Relaxed structures from a DFT study of these cases:
- 1-octanethiol adsorbed on bare TiN(100)
- the reaction OctSH → C8H17S* + H* (by S-H scission, with the H going to the surface's N; OctSH = 1-octanethiol) on bare TiN(100)
- the reaction OctSH → C8H17S* + H* (by S-H scission, on the surface's metal atoms; OctSH = 1-octanethiol) on bare TiN(100)

They can include metastable forms and reference structures, such as a clean host or a free molecule. Learned potentials proposed many of the starting structures, and made any amorphous part.

A slab (C8H18N80STi80), relaxed in r2SCAN+rVV10 with the first 80 atoms held:
187
Lattice="13.3585 0 0 0 13.3585 0 0 0 30" pbc="T T F"
N 0 0 6
N 6.679 0 6
Ti 4.676 0.668 6
Ti 11.355 0.668 6
N 2.672 1.336 6
N 9.351 1.336 6
Ti 0.668 2.004 6
Ti 7.347 2.004 6
N 5.343 2.672 6
N 12.023 2.672 6
Ti 3.34 3.34 6
Ti 10.019 3.34 6
N 1.336 4.008 6
N 8.015 4.008 6
Ti 6.011 4.676 6
Ti 12.691 4.676 6
N 4.008 5.343 6
N 10.687 5.343 6
Ti 2.004 6.011 6
Ti 8.683 6.011 6
N 0 6.679 6
N 6.679 6.679 6
Ti 4.676 7.347 6
Ti 11.355 7.347 6
N 2.672 8.015 6
N 9.351 8.015 6
Ti 0.668 8.683 6
Ti 7.347 8.683 6
N 5.343 9.351 6
N 12.023 9.351 6
Ti 3.34 10.019 6
Ti 10.019 10.019 6
N 1.336 10.687 6
N 8.015 10.687 6
Ti 6.011 11.355 6
Ti 12.691 11.355 6
N 4.008 12.023 6
N 10.687 12.023 6
Ti 2.004 12.691 6
Ti 8.683 12.691 6
Ti 0 0 8.112
Ti 6.679 0 8.112
N 4.676 0.668 8.112
N 11.355 0.668 8.112
Ti 2.672 1.336 8.112
Ti 9.351 1.336 8.112
N 0.668 2.004 8.112
N 7.347 2.004 8.112
Ti 5.343 2.672 8.112
Ti 12.023 2.672 8.112
N 3.34 3.34 8.112
N 10.019 3.34 8.112
Ti 1.336 4.008 8.112
Ti 8.015 4.008 8.112
N 6.011 4.676 8.112
N 12.691 4.676 8.112
Ti 4.008 5.343 8.112
Ti 10.687 5.343 8.112
N 2.004 6.011 8.112
N 8.683 6.011 8.112
Ti 0 6.679 8.112
Ti 6.679 6.679 8.112
N 4.676 7.347 8.112
N 11.355 7.347 8.112
Ti 2.672 8.015 8.112
Ti 9.351 8.015 8.112
N 0.668 8.683 8.112
N 7.347 8.683 8.112
Ti 5.343 9.351 8.112
Ti 12.023 9.351 8.112
N 3.34 10.019 8.112
N 10.019 10.019 8.112
Ti 1.336 10.687 8.112
Ti 8.015 10.687 8.112
N 6.011 11.355 8.112
N 12.691 11.355 8.112
Ti 4.008 12.023 8.112
Ti 10.687 12.023 8.112
N 2.004 12.691 8.112
N 8.683 12.691 8.112
N -0.001 0 10.236
Ti 4.676 0.67 10.227
Ti 11.358 0.666 10.23
N 2.672 1.334 10.234
N 9.352 1.335 10.239
Ti 0.669 2.001 10.228
Ti 7.349 2.008 10.222
N 5.344 2.671 10.238
N 12.023 2.672 10.238
Ti 3.337 3.334 10.226
Ti 10.018 3.34 10.224
N 1.335 4.007 10.237
N 8.015 4.009 10.238
Ti 6.009 4.673 10.227
Ti 12.691 4.677 10.227
N 4.009 5.346 10.236
N 10.687 5.343 10.238
Ti 2.005 6.01 10.226
Ti 8.686 6.011 10.225
N 0.002 6.679 10.239
N 6.68 6.679 10.237
Ti 11.358 7.345 10.222
Ti 4.681 7.366 10.234
N 2.671 8.016 10.238
N 9.347 8.016 10.241
Ti 0.665 8.684 10.224
Ti 7.328 8.691 10.24
N 5.343 9.351 10.235
N 12.022 9.352 10.239
Ti 3.359 10.013 10.238
Ti 10.019 10.017 10.226
N 1.339 10.686 10.242
N 8.016 10.687 10.241
Ti 6.007 11.336 10.236
Ti 12.687 11.359 10.225
N 4.007 12.024 10.242
N 10.685 12.023 10.239
Ti 1.999 12.693 10.228
Ti 8.683 12.691 10.226
N 6.678 13.355 10.241
Ti 0 -0.001 12.242
Ti 6.68 0.001 12.235
Ti 2.67 1.336 12.235
Ti 9.35 1.336 12.235
Ti 5.345 2.671 12.234
Ti 12.02 2.675 12.232
Ti 1.336 4.008 12.233
Ti 8.018 4.006 12.234
Ti 4.009 5.34 12.228
Ti 10.687 5.345 12.235
Ti -0.001 6.679 12.235
Ti 6.683 6.672 12.228
Ti 2.666 8.014 12.231
Ti 9.352 8.015 12.235
Ti 12.023 9.351 12.235
Ti 1.335 10.686 12.234
Ti 8.019 10.69 12.238
Ti 4.005 12.029 12.235
Ti 10.688 12.023 12.236
Ti 5.337 9.353 12.313
N 4.676 0.669 12.393
N 11.353 0.67 12.392
N 0.667 2.006 12.375
N 7.348 2.004 12.39
N 3.338 3.34 12.388
N 10.019 3.34 12.39
N 6.012 4.674 12.395
N 12.691 4.675 12.394
N 2.005 6.012 12.391
N 8.684 6.01 12.392
N 4.675 7.333 12.373
N 11.355 7.347 12.391
N 0.666 8.683 12.391
N 7.36 8.677 12.392
N 3.326 10.023 12.389
N 10.02 10.019 12.391
N 6.015 11.369 12.381
N 12.69 11.353 12.392
N 2.003 12.69 12.387
N 8.684 12.692 12.391
H 13.229 0.846 14.722
H 2.428 0.94 14.738
H 3.586 7.311 14.77
H 6.155 7.169 14.948
H 1.079 3.028 14.972
H 2.275 5.183 15.028
H 4.793 5.166 15.004
S 5.526 9.432 14.979
H 3.609 3.057 15.066
H 0.64 12.691 15.254
H 4.298 9.779 15.414
C 0.492 0.387 15.502
C 1.814 1.128 15.633
C 5.505 7.723 15.632
C 4.127 7.085 15.695
C 1.654 2.631 15.822
C 2.988 3.359 15.919
C 2.862 4.877 15.906
C 4.218 5.57 15.852
H 13.272 0.436 16.427
H 2.396 0.712 16.463
H 3.555 7.523 16.519
H 5.986 7.725 16.612
H 1.047 2.83 16.714
H 4.8 5.32 16.747
H 3.521 3.037 16.822
H 2.301 5.219 16.784

A slab (C8H18N80STi80), relaxed in r2SCAN+rVV10 with the first 80 atoms held:
187
Lattice="13.3585 0 0 0 13.3585 0 0 0 30" pbc="T T F"
N 0 0 6
N 6.679 0 6
Ti 4.676 0.668 6
Ti 11.355 0.668 6
N 2.672 1.336 6
N 9.351 1.336 6
Ti 0.668 2.004 6
Ti 7.347 2.004 6
N 5.343 2.672 6
N 12.023 2.672 6
Ti 3.34 3.34 6
Ti 10.019 3.34 6
N 1.336 4.008 6
N 8.015 4.008 6
Ti 6.011 4.676 6
Ti 12.691 4.676 6
N 4.008 5.343 6
N 10.687 5.343 6
Ti 2.004 6.011 6
Ti 8.683 6.011 6
N 0 6.679 6
N 6.679 6.679 6
Ti 4.676 7.347 6
Ti 11.355 7.347 6
N 2.672 8.015 6
N 9.351 8.015 6
Ti 0.668 8.683 6
Ti 7.347 8.683 6
N 5.343 9.351 6
N 12.023 9.351 6
Ti 3.34 10.019 6
Ti 10.019 10.019 6
N 1.336 10.687 6
N 8.015 10.687 6
Ti 6.011 11.355 6
Ti 12.691 11.355 6
N 4.008 12.023 6
N 10.687 12.023 6
Ti 2.004 12.691 6
Ti 8.683 12.691 6
Ti 0 0 8.112
Ti 6.679 0 8.112
N 4.676 0.668 8.112
N 11.355 0.668 8.112
Ti 2.672 1.336 8.112
Ti 9.351 1.336 8.112
N 0.668 2.004 8.112
N 7.347 2.004 8.112
Ti 5.343 2.672 8.112
Ti 12.023 2.672 8.112
N 3.34 3.34 8.112
N 10.019 3.34 8.112
Ti 1.336 4.008 8.112
Ti 8.015 4.008 8.112
N 6.011 4.676 8.112
N 12.691 4.676 8.112
Ti 4.008 5.343 8.112
Ti 10.687 5.343 8.112
N 2.004 6.011 8.112
N 8.683 6.011 8.112
Ti 0 6.679 8.112
Ti 6.679 6.679 8.112
N 4.676 7.347 8.112
N 11.355 7.347 8.112
Ti 2.672 8.015 8.112
Ti 9.351 8.015 8.112
N 0.668 8.683 8.112
N 7.347 8.683 8.112
Ti 5.343 9.351 8.112
Ti 12.023 9.351 8.112
N 3.34 10.019 8.112
N 10.019 10.019 8.112
Ti 1.336 10.687 8.112
Ti 8.015 10.687 8.112
N 6.011 11.355 8.112
N 12.691 11.355 8.112
Ti 4.008 12.023 8.112
Ti 10.687 12.023 8.112
N 2.004 12.691 8.112
N 8.683 12.691 8.112
N 6.676 0.002 10.243
Ti 4.639 0.676 10.233
Ti 11.363 0.658 10.216
N 2.666 1.334 10.241
N 9.35 1.337 10.238
Ti 0.691 1.981 10.239
Ti 7.338 2.005 10.224
N 5.336 2.671 10.243
N 12.026 2.673 10.241
Ti 3.323 3.306 10.234
Ti 10.01 3.346 10.226
N 1.335 4.002 10.243
N 8.009 4.008 10.238
Ti 6.009 4.673 10.23
Ti 12.696 4.679 10.226
N 4.006 5.336 10.243
N 10.687 5.341 10.237
Ti 2.006 6.008 10.232
Ti 8.681 6.011 10.228
N 0.002 6.676 10.236
N 6.679 6.68 10.239
Ti 11.354 7.341 10.225
Ti 4.679 7.354 10.226
N 2.675 8.014 10.238
N 9.353 8.021 10.24
Ti 0.669 8.671 10.226
Ti 7.349 8.688 10.228
N 12.025 9.349 10.233
N 5.348 9.356 10.238
Ti 3.348 10.018 10.223
Ti 10.029 10.038 10.24
N 1.34 10.691 10.237
N 8.021 10.69 10.246
Ti 6.017 11.357 10.23
Ti 12.685 11.366 10.21
N 4.003 12.024 10.246
Ti 1.994 12.726 10.24
Ti 8.703 12.684 10.232
N 13.355 -0.001 10.269
N 10.694 12.026 10.266
Ti 6.682 0.001 12.233
Ti 9.341 1.341 12.231
Ti 5.332 2.668 12.243
Ti 12.02 2.687 12.237
Ti 8.01 4.009 12.238
Ti 4.01 5.347 12.235
Ti 10.684 5.345 12.235
Ti 0.005 6.674 12.24
Ti 6.679 6.68 12.236
Ti 2.677 8.013 12.234
Ti 9.351 8.018 12.236
Ti 12.026 9.339 12.232
Ti 5.348 9.353 12.237
Ti 1.342 10.679 12.222
Ti 8.032 10.699 12.247
Ti 4.007 12.025 12.244
N 11.323 0.724 12.271
Ti 1.336 4.002 12.251
N 12.727 11.295 12.251
N 4.683 0.661 12.365
N 0.648 2.004 12.369
N 7.34 2.005 12.387
N 3.34 3.35 12.364
N 10.011 3.347 12.387
N 6.007 4.677 12.39
N 12.688 4.678 12.372
N 2.008 6.01 12.386
N 8.681 6.015 12.39
N 4.679 7.348 12.39
N 11.354 7.343 12.384
N 0.674 8.677 12.382
N 7.354 8.686 12.389
N 3.345 10.017 12.387
N 10.028 10.019 12.396
N 6.015 11.359 12.389
Ti 10.727 12.036 12.368
N 1.993 12.673 12.386
N 8.69 12.698 12.395
Ti 13.316 13.357 12.371
Ti 2.653 1.321 12.474
H 2.677 1.348 14.233
H 11.668 9.9 14.585
S 11.99 12.793 14.58
H 0.927 4.155 14.693
H 0.482 11.273 14.721
H 12.207 2.639 14.794
H 0.638 6.577 14.886
H 11.974 5.076 15.06
H 11.732 7.57 15.075
H 0.573 8.949 15.13
H 0.348 1.821 15.253
C 12.951 11.446 15.343
C 13.023 2.619 15.534
C 12.204 10.139 15.52
C 0.356 3.963 15.618
C 12.747 5.112 15.841
C 0.055 6.476 15.818
C 12.434 7.635 15.917
C 13.132 8.989 15.881
H 11.407 10.256 16.262
H 13.321 11.811 16.305
H 1.113 3.945 16.41
H 12.547 2.355 16.482
H 0.798 6.542 16.622
H 12.224 4.969 16.794
H 11.831 7.541 16.827
H 0.263 9.188 16.841

A slab (C8H18N80STi80), relaxed in r2SCAN+rVV10 with the first 80 atoms held:
187
Lattice="13.3585 0 0 0 13.3585 0 0 0 30" pbc="T T F"
N 0 0 6
N 6.679 0 6
Ti 4.676 0.668 6
Ti 11.355 0.668 6
N 2.672 1.336 6
N 9.351 1.336 6
Ti 0.668 2.004 6
Ti 7.347 2.004 6
N 5.343 2.672 6
N 12.023 2.672 6
Ti 3.34 3.34 6
Ti 10.019 3.34 6
N 1.336 4.008 6
N 8.015 4.008 6
Ti 6.011 4.676 6
Ti 12.691 4.676 6
N 4.008 5.343 6
N 10.687 5.343 6
Ti 2.004 6.011 6
Ti 8.683 6.011 6
N 0 6.679 6
N 6.679 6.679 6
Ti 4.676 7.347 6
Ti 11.355 7.347 6
N 2.672 8.015 6
N 9.351 8.015 6
Ti 0.668 8.683 6
Ti 7.347 8.683 6
N 5.343 9.351 6
N 12.023 9.351 6
Ti 3.34 10.019 6
Ti 10.019 10.019 6
N 1.336 10.687 6
N 8.015 10.687 6
Ti 6.011 11.355 6
Ti 12.691 11.355 6
N 4.008 12.023 6
N 10.687 12.023 6
Ti 2.004 12.691 6
Ti 8.683 12.691 6
Ti 0 0 8.112
Ti 6.679 0 8.112
N 4.676 0.668 8.112
N 11.355 0.668 8.112
Ti 2.672 1.336 8.112
Ti 9.351 1.336 8.112
N 0.668 2.004 8.112
N 7.347 2.004 8.112
Ti 5.343 2.672 8.112
Ti 12.023 2.672 8.112
N 3.34 3.34 8.112
N 10.019 3.34 8.112
Ti 1.336 4.008 8.112
Ti 8.015 4.008 8.112
N 6.011 4.676 8.112
N 12.691 4.676 8.112
Ti 4.008 5.343 8.112
Ti 10.687 5.343 8.112
N 2.004 6.011 8.112
N 8.683 6.011 8.112
Ti 0 6.679 8.112
Ti 6.679 6.679 8.112
N 4.676 7.347 8.112
N 11.355 7.347 8.112
Ti 2.672 8.015 8.112
Ti 9.351 8.015 8.112
N 0.668 8.683 8.112
N 7.347 8.683 8.112
Ti 5.343 9.351 8.112
Ti 12.023 9.351 8.112
N 3.34 10.019 8.112
N 10.019 10.019 8.112
Ti 1.336 10.687 8.112
Ti 8.015 10.687 8.112
N 6.011 11.355 8.112
N 12.691 11.355 8.112
Ti 4.008 12.023 8.112
Ti 10.687 12.023 8.112
N 2.004 12.691 8.112
N 8.683 12.691 8.112
N 0.002 -0.001 10.239
N 6.68 0.001 10.239
Ti 4.681 0.687 10.239
Ti 11.359 0.667 10.225
N 2.671 1.337 10.239
N 9.348 1.336 10.241
Ti 0.665 2.005 10.224
Ti 7.331 2.012 10.234
N 5.343 2.672 10.236
N 12.022 2.673 10.238
Ti 3.358 3.337 10.238
Ti 10.02 3.337 10.225
N 1.339 4.006 10.241
N 8.016 4.009 10.242
Ti 6.004 4.655 10.244
Ti 12.687 4.678 10.223
N 4.008 5.344 10.237
N 10.685 5.343 10.238
Ti 2.004 6.011 10.228
Ti 8.684 6.014 10.226
N 0 6.68 10.239
N 6.678 6.675 10.242
Ti 4.675 7.348 10.229
Ti 11.354 7.347 10.225
N 2.672 8.013 10.234
N 9.351 8.017 10.239
Ti 0.67 8.683 10.229
Ti 7.349 8.687 10.224
N 5.344 9.351 10.237
N 12.023 9.351 10.239
Ti 3.337 10.014 10.225
Ti 10.02 10.019 10.225
N 1.334 10.687 10.238
N 8.015 10.688 10.239
Ti 6.01 11.353 10.225
Ti 12.688 11.355 10.225
N 4.008 12.025 10.238
N 10.687 12.023 10.238
Ti 2.004 12.689 10.226
Ti 8.684 12.69 10.225
Ti -0.001 -0.001 12.236
Ti 2.667 1.334 12.231
Ti 9.352 1.335 12.234
Ti 12.021 2.672 12.235
Ti 1.331 4.008 12.234
Ti 8.023 4.01 12.238
Ti 4.002 5.349 12.238
Ti 10.688 5.345 12.235
Ti 6.682 6.682 12.235
Ti 13.357 6.679 12.234
Ti 2.669 8.015 12.235
Ti 9.352 8.016 12.235
Ti 5.343 9.352 12.233
Ti 12.022 9.351 12.236
Ti 1.335 10.687 12.234
Ti 8.016 10.686 12.235
Ti 4.006 12.02 12.23
Ti 10.686 12.024 12.236
Ti 6.685 13.354 12.232
Ti 5.353 2.669 12.316
N 4.669 0.657 12.381
N 11.355 0.668 12.392
N 0.666 2.004 12.392
N 7.364 1.998 12.374
N 3.328 3.342 12.39
N 10.021 3.34 12.39
N 6.016 4.69 12.395
N 12.69 4.675 12.394
N 2.001 6.011 12.385
N 8.685 6.013 12.391
N 4.675 7.35 12.384
N 11.354 7.348 12.391
N 0.666 8.684 12.394
N 7.347 8.684 12.393
N 3.341 10.02 12.388
N 10.02 10.019 12.391
N 6.011 11.355 12.392
N 12.69 11.354 12.391
N 2.002 12.69 12.394
N 8.684 12.69 12.392
H 2.354 7.659 14.725
H 4.339 6.06 14.783
H 3.394 1.537 14.91
H 5.45 13.322 14.854
S 5.479 2.726 14.988
H 4.687 8.502 15.022
H 3.11 12.5 15.028
H 2.708 10.078 15.054
H 5.063 10.914 15.061
H 4.769 3.849 15.193
H 2.8 5.306 15.272
C 3.545 6.06 15.543
C 4.229 1.552 15.618
C 2.931 7.448 15.64
C 4.851 0.172 15.749
C 3.967 8.542 15.852
C 3.36 9.935 15.926
C 4.406 11.041 15.933
C 3.798 12.437 15.885
H 2.19 7.473 16.446
H 4.008 5.766 16.489
H 5.54 0.154 16.6
H 3.86 1.917 16.578
H 4.544 8.334 16.762
H 2.72 10.016 16.813
H 5.05 10.944 16.815
H 3.184 12.612 16.777
